Relaxed structures: P21/m V2O5(001) on R-3 ScCl3(0001)

3 cells of V2O5(001) on 2 of ScCl3(0001), with [100] along [1-210]; the film is strained by +3.3% and +1.6% in the plane and −2.0% along its normal. The learned potential PET-MAD placed the film on the substrate, for up to three pairs of terminations. DFT then relaxed up to 6 Å on each side of the interface, with the rest of the substrate held and the rest of the film rigid, and the same atoms of each slab alone.

The interface (48 Cl, 90 O, 16 Sc and 36 V atoms), relaxed in r2SCAN+rVV10:
190
Lattice="6.3481 0 0 0 10.9953 0 0 0 57.6" pbc="T T F"
Cl 4.307 0.133 7.149
Cl 1.132 1.699 7.149
Cl 4.08 3.667 7.15
Cl 1.133 5.631 7.149
Cl 4.306 7.197 7.149
Cl 0.906 9.164 7.15
Sc 6.345 0.001 8.566
Sc 3.171 1.834 8.567
Sc 3.171 5.498 8.566
Sc 6.345 7.332 8.567
Cl 2.043 0.128 9.978
Cl 5.213 1.708 9.98
Cl 2.257 3.662 9.979
Cl 5.218 5.625 9.978
Cl 2.039 7.205 9.98
Cl 5.431 9.159 9.979
Cl 0.92 1.835 13.049
Cl 4.303 3.783 13.049
Cl 1.125 5.378 13.049
Cl 4.094 7.332 13.049
Cl 1.128 9.281 13.049
Cl 4.299 10.875 13.049
Sc 0 0 14.462
Sc 0 3.665 14.463
Sc 3.174 5.498 14.462
Sc 3.174 9.163 14.463
Cl 5.428 1.831 15.876
Cl 2.049 3.785 15.876
Cl 5.22 5.379 15.876
Cl 2.254 7.328 15.876
Cl 5.223 9.283 15.876
Cl 2.046 10.877 15.876
Cl 4.094 0.002 18.918
Cl 1.128 1.951 18.918
Cl 4.299 3.545 18.918
Cl 0.92 5.5 18.918
Cl 4.303 7.448 18.918
Cl 1.125 9.043 18.918
Sc 3.174 1.833 20.332
Sc 0 3.665 20.331
Sc 0 7.33 20.332
Sc 3.174 9.163 20.331
Cl 5.223 1.953 21.746
Cl 2.046 3.547 21.746
Cl 5.428 5.496 21.746
Cl 2.049 7.45 21.746
Cl 5.22 9.044 21.746
Cl 2.254 10.993 21.746
Cl 4.309 0.116 24.794
Cl 1.147 1.699 24.763
Cl 4.079 3.68 24.764
Cl 1.148 5.652 24.766
Cl 4.306 7.236 24.796
Cl 0.939 9.176 24.79
Sc 0.014 0.014 26.196
Sc 3.183 1.846 26.186
Sc 3.182 5.508 26.19
Sc 0.013 7.341 26.195
Cl 2.045 0.167 27.63
Cl 5.249 1.764 27.561
Cl 2.232 3.675 27.579
Cl 5.248 5.595 27.564
Cl 2.042 7.188 27.632
Cl 5.478 9.175 27.62
O 4.239 0.005 29.945
O 4.26 3.691 29.947
O 4.239 7.377 29.945
O 1.985 0.036 31.28
O 1.99 3.702 31.275
O 1.985 7.369 31.28
V 3.808 0.028 31.442
V 3.815 3.695 31.44
V 3.808 7.363 31.441
O 3.853 1.861 32.001
O 3.853 5.529 32.001
O 3.851 9.193 32.009
O 5.781 0.019 32.132
O 5.786 3.684 32.134
O 5.781 7.349 32.132
V 0.963 3.655 32.69
V 0.957 7.32 32.693
V 0.957 10.985 32.693
O 1.26 1.868 33.089
O 1.26 5.533 33.089
O 1.256 9.198 33.091
O 3.202 0.027 33.604
O 3.201 3.693 33.6
O 3.202 7.357 33.604
V 3.51 1.822 34.001
V 3.51 5.488 34.001
V 3.511 9.152 34.004
O 5.037 1.846 34.553
O 5.037 5.509 34.553
O 5.037 9.174 34.556
O 0.61 0.041 34.695
O 0.611 3.706 34.695
O 0.61 7.37 34.695
V 0.647 1.909 35.259
V 0.647 5.572 35.259
V 0.647 9.238 35.259
O 2.469 1.861 35.405
O 2.469 5.524 35.405
O 2.468 9.19 35.407
O 4.236 3.587 36.741
O 4.236 7.252 36.741
O 4.236 10.917 36.741
O 0.248 1.937 36.769
O 0.248 5.602 36.769
O 0.248 9.267 36.769
O 2.043 0.026 38.127
O 2.043 3.691 38.127
O 2.043 7.356 38.127
V 3.851 3.64 38.27
V 3.851 7.305 38.27
V 3.851 10.97 38.27
O 5.822 0.086 38.943
O 3.896 1.851 38.851
O 5.822 3.751 38.943
O 3.896 5.516 38.851
O 5.822 7.416 38.943
O 3.896 9.181 38.851
V 0.981 3.612 39.536
V 0.981 7.277 39.536
V 0.981 10.942 39.536
O 1.274 1.845 39.924
O 1.274 5.51 39.924
O 1.274 9.175 39.924
O 3.238 0.012 40.438
O 3.238 3.677 40.438
O 3.238 7.342 40.438
V 3.536 1.916 40.829
V 3.536 5.581 40.829
V 3.536 9.246 40.829
O 5.04 1.768 41.425
O 5.04 5.433 41.425
O 5.04 9.098 41.425
O 0.619 0.004 41.516
O 0.619 3.669 41.516
O 0.619 7.334 41.516
V 0.668 1.882 42.096
V 0.668 5.547 42.096
V 0.668 9.212 42.096
O 2.477 1.832 42.239
O 2.477 5.497 42.239
O 2.477 9.162 42.239
O 0.286 1.937 43.625
O 4.274 3.587 43.597
O 0.286 5.602 43.625
O 4.274 7.252 43.597
O 0.286 9.267 43.625
O 4.274 10.917 43.597
O 2.08 0.026 44.982
O 2.08 3.691 44.982
O 2.08 7.356 44.982
V 3.879 3.625 45.112
V 3.879 7.29 45.112
V 3.879 10.955 45.112
O 3.937 1.833 45.688
O 3.937 5.498 45.688
O 3.937 9.163 45.688
O 5.847 0.007 45.827
O 5.847 3.672 45.827
O 5.847 7.337 45.827
V 1.017 3.631 46.385
V 1.017 7.296 46.385
V 1.017 10.961 46.385
O 1.32 1.854 46.748
O 1.32 5.519 46.748
O 1.32 9.184 46.748
O 3.318 0.006 47.304
O 3.318 3.671 47.304
O 3.318 7.336 47.304
V 3.617 1.873 47.68
V 3.617 5.539 47.68
V 3.617 9.204 47.68
O 5.128 1.855 48.262
O 5.128 5.52 48.262
O 5.128 9.185 48.262
O 0.698 0.017 48.37
O 0.698 3.682 48.37
O 0.698 7.347 48.37
V 0.751 1.845 48.95
V 0.751 5.51 48.95
V 0.751 9.175 48.95
O 2.565 1.842 49.082
O 2.565 5.507 49.082
O 2.565 9.172 49.082
O 0.349 1.847 50.453
O 0.349 5.512 50.453
O 0.349 9.177 50.453

The strained slab of P21/m V2O5(001) alone (90 O and 36 V atoms), relaxed in r2SCAN+rVV10:
126
Lattice="6.3481 0 0 0 10.9953 0 0 0 33.6" pbc="T T F"
O 4.237 0.028 6.54
O 4.238 3.694 6.54
O 4.237 7.359 6.54
O 1.998 0.047 7.9
O 1.998 3.712 7.9
O 1.998 7.377 7.9
V 3.823 0.035 8.041
V 3.823 3.7 8.041
V 3.823 7.365 8.041
O 3.864 1.87 8.611
O 3.864 5.535 8.61
O 3.864 9.2 8.611
O 5.788 0.022 8.736
O 5.788 3.686 8.736
O 5.788 7.352 8.736
V 0.962 3.646 9.305
V 0.962 7.311 9.305
V 0.962 10.976 9.305
O 1.264 1.876 9.697
O 1.265 5.542 9.697
O 1.264 9.207 9.697
O 3.223 0.035 10.219
O 3.223 3.7 10.219
O 3.223 7.365 10.219
V 3.534 1.796 10.609
V 3.534 5.461 10.609
V 3.534 9.126 10.609
O 5.059 1.844 11.164
O 5.059 5.509 11.164
O 5.059 9.174 11.164
O 0.626 0.049 11.304
O 0.626 3.714 11.304
O 0.626 7.379 11.304
V 0.671 1.915 11.871
V 0.671 5.58 11.871
V 0.671 9.245 11.871
O 2.488 1.872 12.012
O 2.488 5.537 12.012
O 2.488 9.202 12.012
O 0.277 1.947 13.383
O 4.265 3.596 13.355
O 0.277 5.612 13.383
O 4.265 7.261 13.355
O 0.277 9.277 13.383
O 4.265 10.927 13.355
O 2.072 0.036 14.741
O 2.072 3.701 14.741
O 2.072 7.366 14.741
V 3.881 3.65 14.884
V 3.881 7.315 14.884
V 3.881 10.98 14.884
O 3.926 1.861 15.465
O 3.926 5.526 15.465
O 3.926 9.191 15.465
O 5.852 0.096 15.557
O 5.852 3.761 15.557
O 5.852 7.426 15.557
V 1.01 3.622 16.15
V 1.01 7.287 16.15
V 1.01 10.952 16.15
O 1.304 1.855 16.538
O 1.304 5.52 16.538
O 1.304 9.185 16.538
O 3.268 0.022 17.052
O 3.268 3.687 17.052
O 3.268 7.352 17.052
V 3.566 1.925 17.443
V 3.566 5.591 17.443
V 3.566 9.256 17.443
O 5.069 1.778 18.039
O 5.069 5.443 18.039
O 5.069 9.108 18.039
O 0.649 0.014 18.13
O 0.649 3.679 18.13
O 0.649 7.344 18.13
V 0.697 1.892 18.71
V 0.697 5.557 18.71
V 0.697 9.222 18.71
O 2.506 1.841 18.853
O 2.506 5.506 18.853
O 2.506 9.171 18.853
O 0.315 1.947 20.239
O 4.303 3.596 20.211
O 0.315 5.612 20.239
O 4.303 7.261 20.211
O 0.315 9.277 20.239
O 4.303 10.927 20.211
O 2.11 0.036 21.596
O 2.11 3.701 21.596
O 2.11 7.366 21.596
V 3.908 3.635 21.726
V 3.908 7.3 21.726
V 3.908 10.965 21.726
O 3.967 1.843 22.302
O 3.967 5.508 22.302
O 3.967 9.173 22.302
O 5.877 0.017 22.441
O 5.877 3.682 22.441
O 5.877 7.347 22.441
V 1.047 3.641 22.999
V 1.047 7.306 22.999
V 1.047 10.971 22.999
O 1.35 1.864 23.362
O 1.35 5.529 23.362
O 1.35 9.194 23.362
O 3.348 0.016 23.919
O 3.348 3.681 23.919
O 3.348 7.346 23.919
V 3.646 1.883 24.294
V 3.646 5.548 24.294
V 3.646 9.213 24.294
O 5.158 1.865 24.876
O 5.158 5.53 24.876
O 5.158 9.195 24.876
O 0.728 0.027 24.984
O 0.728 3.692 24.984
O 0.728 7.357 24.984
V 0.781 1.855 25.564
V 0.781 5.52 25.564
V 0.781 9.185 25.564
O 2.594 1.851 25.696
O 2.594 5.516 25.696
O 2.594 9.181 25.696
O 0.378 1.856 27.067
O 0.378 5.521 27.067
O 0.378 9.187 27.067
